Relaxed structures: I-42d CuPN2(110) on Pmn21 Cu2CdSiS4(010)

2 cells of CuPN2(110) on 1 of Cu2CdSiS4(010), with [1-10] along [001]; the film is strained by −1.1% and −1.1% in the plane and +1.0% along its normal. The learned potential PET-MAD placed the film on the substrate, for up to three pairs of terminations. DFT then relaxed up to 6 Å on each side of the interface, with the rest of the substrate held and the rest of the film rigid, and the same atoms of each slab alone.

The interface (8 Cd, 40 Cu, 48 N, 24 P, 32 S and 8 Si atoms), relaxed in r2SCAN+rVV10:
160
Lattice="6.2235 0 0 0 7.5793 0 0 0 57.6" pbc="T T F"
S 0.816 1.709 6.968
S 0.82 5.879 6.966
Cu 2.896 1.845 7.708
Cu 2.897 5.731 7.713
S 4.141 7.578 7.716
Si 0.065 0.003 7.987
Cd 0.116 3.796 8.221
S 3.764 3.788 8.377
S 0.582 0.005 10.094
Cd 3.135 0.001 10.126
Si 3.155 3.791 10.433
S 1.025 3.792 10.602
Cu 0.011 1.859 11.283
Cu 0.01 5.728 11.281
S 3.961 2.068 11.413
S 3.96 5.515 11.412
S 0.84 1.698 13.434
S 0.84 5.881 13.434
Cu 3.109 1.911 13.543
Cu 3.109 5.668 13.543
S 4.133 0 14.274
Si 0.042 0 14.459
Cd 0.018 3.79 14.647
S 3.707 3.79 14.718
S 0.595 0 16.528
Cd 3.13 0 16.599
Si 3.154 3.79 16.787
S 1.022 3.79 16.972
Cu 6.221 1.879 17.703
Cu 6.221 5.7 17.703
S 3.952 2.091 17.812
S 3.952 5.488 17.812
S 0.84 1.698 19.849
S 0.84 5.881 19.849
Cu 3.109 1.911 19.958
Cu 3.109 5.668 19.958
S 4.133 0 20.689
Si 0.042 0 20.874
Cd 0.018 3.79 21.062
S 3.707 3.79 21.133
S 0.595 0 22.943
Cd 3.13 0 23.014
Si 3.154 3.79 23.202
S 1.022 3.79 23.387
Cu 6.221 1.879 24.118
Cu 6.221 5.7 24.118
S 3.952 2.091 24.227
S 3.952 5.488 24.227
S 0.838 1.709 26.239
S 0.852 5.863 26.247
Cu 3.097 1.899 26.359
Cu 3.13 5.649 26.382
S 4.145 0.001 27.078
Si 0.057 7.578 27.246
Cd 6.196 3.797 27.454
S 3.67 3.754 27.572
S 0.669 7.533 29.299
Cd 3.166 0.048 29.407
Si 3.127 3.895 29.652
S 1.001 3.616 29.764
S 4.1 5.578 30.499
Cu 0.318 5.623 30.613
S 3.946 2.151 30.694
Cu 5.922 1.168 30.934
Cu 0.494 3.443 31.995
Cu 3.805 6.848 32.394
N 5.565 0.087 32.532
N 2.278 3.791 32.585
P 0.589 6.615 32.635
P 3.572 2.998 32.821
N 1.994 7.468 32.942
N 5.033 3.733 32.985
N 3.551 1.779 33.96
N 0.422 5.629 34.028
P 2.214 0.833 34.242
Cu 5.353 1.031 34.211
Cu 2.225 4.748 34.285
P 5.346 4.671 34.284
N 0.935 1.784 34.577
N 4.048 5.618 34.577
N 5.628 3.716 35.621
N 2.523 7.523 35.615
Cu 3.823 2.726 35.819
Cu 0.705 6.529 35.839
P 0.716 2.754 35.862
P 3.824 6.562 35.873
N 2.031 3.708 36.141
N 5.14 7.517 36.141
N 0.466 1.832 37.212
N 3.577 5.62 37.209
Cu 2.273 0.863 37.455
P 5.386 0.874 37.462
P 2.273 4.659 37.459
Cu 5.385 4.654 37.457
N 4.079 1.829 37.729
N 0.967 5.618 37.729
N 2.522 3.721 38.783
N 5.634 7.51 38.783
Cu 0.712 2.756 39.041
Cu 3.824 6.546 39.041
P 3.82 2.76 39.051
P 0.708 6.55 39.051
N 5.126 3.706 39.327
N 2.014 7.496 39.327
N 3.572 1.808 40.363
N 0.46 5.598 40.363
P 2.264 0.866 40.64
Cu 5.381 0.862 40.648
Cu 2.269 4.652 40.648
P 5.376 4.656 40.64
N 0.967 1.829 40.907
N 4.079 5.618 40.907
N 5.634 3.721 41.961
N 2.522 7.51 41.961
P 0.708 2.76 42.229
Cu 3.824 2.756 42.219
Cu 0.712 6.546 42.219
P 3.82 6.55 42.229
N 2.014 3.706 42.506
N 5.126 7.496 42.506
N 0.46 1.808 43.541
N 3.572 5.598 43.541
Cu 2.269 0.862 43.826
P 5.376 0.866 43.818
P 2.264 4.656 43.818
Cu 5.381 4.652 43.826
N 4.079 1.829 44.085
N 0.967 5.618 44.085
N 2.522 3.721 45.14
N 5.634 7.51 45.14
Cu 0.712 2.756 45.398
P 3.82 2.76 45.408
Cu 3.824 6.546 45.398
P 0.708 6.55 45.408
N 5.133 3.717 45.644
N 2.022 7.507 45.644
N 3.572 1.834 46.733
N 0.46 5.624 46.733
P 2.274 0.867 46.971
Cu 5.365 0.877 46.981
Cu 2.253 4.667 46.981
P 5.385 4.657 46.971
N 0.956 1.811 47.219
N 4.068 5.601 47.219
N 5.624 3.716 48.277
N 2.512 7.505 48.277
P 0.705 2.764 48.545
P 3.817 6.554 48.545
N 2.074 3.654 48.816
N 5.185 7.444 48.816
Cu 3.906 2.786 48.887
Cu 0.794 6.575 48.887
P 5.125 1.189 49.805
P 2.013 4.979 49.805
N 0.399 1.839 49.868
N 3.511 5.629 49.868
Cu 2.163 1.305 50.4
Cu 5.274 5.095 50.4
N 3.956 1.622 50.701
N 0.845 5.412 50.701

The strained slab of I-42d CuPN2(110) alone (24 Cu, 48 N and 24 P atoms), relaxed in r2SCAN+rVV10:
96
Lattice="6.2235 0 0 0 7.5793 0 0 0 32" pbc="T T F"
N 2.388 3.535 6.677
N 5.501 7.324 6.677
Cu 0.59 3.234 6.937
Cu 3.702 7.022 6.937
N 5.061 3.75 7.523
N 1.95 7.539 7.523
P 3.559 3.107 7.599
P 0.448 6.896 7.598
Cu 5.45 0.898 8.512
Cu 2.337 4.686 8.517
N 3.621 1.769 8.573
N 0.509 5.558 8.573
P 2.259 0.872 8.859
P 5.371 4.662 8.859
N 0.96 1.817 9.146
N 4.071 5.607 9.146
N 5.631 3.709 10.176
N 2.519 7.498 10.177
P 0.719 2.764 10.447
P 3.831 6.554 10.448
Cu 3.809 2.802 10.463
Cu 0.698 6.592 10.463
N 2.013 3.737 10.695
N 5.125 7.526 10.695
N 0.456 1.832 11.776
N 3.568 5.622 11.776
Cu 2.263 0.865 12.036
P 5.373 0.874 12.024
P 2.261 4.664 12.024
Cu 5.375 4.655 12.036
N 4.066 1.832 12.295
N 0.954 5.622 12.295
N 2.51 3.724 13.349
N 5.621 7.514 13.349
Cu 0.699 2.76 13.607
P 3.808 2.764 13.617
Cu 3.811 6.549 13.607
P 0.696 6.553 13.617
N 5.113 3.709 13.894
N 2.001 7.499 13.894
N 3.56 1.811 14.929
N 0.448 5.601 14.929
P 2.251 0.87 15.207
Cu 5.368 0.865 15.214
Cu 2.256 4.655 15.214
P 5.363 4.659 15.207
N 0.954 1.832 15.473
N 4.066 5.622 15.473
N 5.621 3.724 16.528
N 2.51 7.514 16.528
P 0.696 2.764 16.796
Cu 3.811 2.76 16.786
Cu 0.699 6.549 16.786
P 3.808 6.553 16.796
N 2.001 3.709 17.072
N 5.113 7.499 17.072
N 0.448 1.811 18.108
N 3.56 5.601 18.108
Cu 2.256 0.865 18.393
P 5.363 0.87 18.385
P 2.251 4.659 18.385
Cu 5.368 4.655 18.393
N 4.066 1.832 18.652
N 0.954 5.622 18.652
N 2.51 3.724 19.706
N 5.621 7.514 19.706
Cu 0.699 2.76 19.964
P 3.808 2.764 19.974
Cu 3.811 6.549 19.964
P 0.696 6.553 19.974
N 5.121 3.72 20.21
N 2.009 7.51 20.21
N 3.56 1.838 21.3
N 0.448 5.627 21.3
P 2.261 0.87 21.538
Cu 5.352 0.88 21.547
Cu 2.24 4.67 21.547
P 5.373 4.66 21.538
N 0.944 1.814 21.785
N 4.055 5.604 21.785
N 5.611 3.719 22.844
N 2.5 7.508 22.844
P 0.693 2.768 23.112
P 3.804 6.557 23.112
N 2.061 3.658 23.382
N 5.173 7.447 23.382
Cu 3.893 2.789 23.453
Cu 0.781 6.578 23.453
P 5.112 1.192 24.371
N 0.387 1.843 24.435
P 2.001 4.982 24.371
N 3.498 5.632 24.435
Cu 2.15 1.308 24.966
Cu 5.262 5.098 24.966
N 3.944 1.626 25.267
N 0.832 5.415 25.267
